Relaxed structures from a DFT study of the aqueous cleavage of the Hf-O bond of Hf(OH)3-OTi(OH)3 (a cluster model of doped or mixed HfO2) by water; 3 further explicit waters, hydrolysis

They can include metastable forms and fragments. Learned potentials proposed many of the starting structures.

The reactants' complex (14 H, 1 Hf, 11 O and 1 Ti atoms, singlet), relaxed in B3LYP-D4 in a continuum of water:
27
pbc="F F F"
O 1.165 -0.325 -2.029
Ti 0.685 -1.772 -0.899
O -0.679 -2.72 -1.628
O 2.119 -2.9 -0.617
O 0.16 -0.951 0.545
Hf -0.728 0.786 1.306
O -1.193 2.711 1.663
O -0.778 0.228 3.242
O -0.351 1.555 -0.86
O 1.474 1.406 1.527
O -2.573 0.132 0.704
O -3.133 -2.06 -0.728
O 3.042 1.077 -0.587
H 1.247 -0.431 -2.99
H -1.615 -2.515 -1.347
H 2.722 -2.814 0.137
H -1.028 3.551 1.217
H -0.711 -0.689 3.542
H 0.017 2.448 -0.94
H 1.628 2.304 1.858
H 2.467 0.564 -1.205
H -3.356 0.69 0.818
H 0.214 0.962 -1.425
H -3.74 -1.79 -1.433
H -2.955 -1.228 -0.203
H 3.806 0.505 -0.415
H 2.094 1.278 0.748

The products' complex (14 H, 1 Hf, 11 O and 1 Ti atoms, singlet), relaxed in B3LYP-D4 in a continuum of water:
27
pbc="F F F"
O 1.083 2.937 -0.625
Ti 1.091 2.216 1.119
O -0.69 1.812 1.595
O 1.998 0.52 1.087
O 1.805 3.26 2.196
Hf -0.729 -2.064 -0.191
O -1.6 0.05 -0.17
O 0.356 -3.738 -0.235
O 0.253 -1.36 1.75
O -1.484 -2.153 -2.049
O -2.24 -2.72 0.942
O 1.05 -0.878 -1.04
O -0.194 1.221 -2.221
H 1.458 3.798 -0.86
H -1.141 2.114 2.397
H 0.945 -0.643 1.643
H -1.324 0.54 -0.981
H 1.171 -3.978 -0.695
H -0.355 -1.061 2.444
H 0.276 1.972 -1.767
H -2.139 -1.551 -2.427
H -3.075 -2.292 1.172
H 2.882 0.411 1.47
H 1.568 -0.387 -0.348
H 0.714 -0.169 -1.645
H -1.346 0.659 0.582
H -0.334 1.485 -3.142
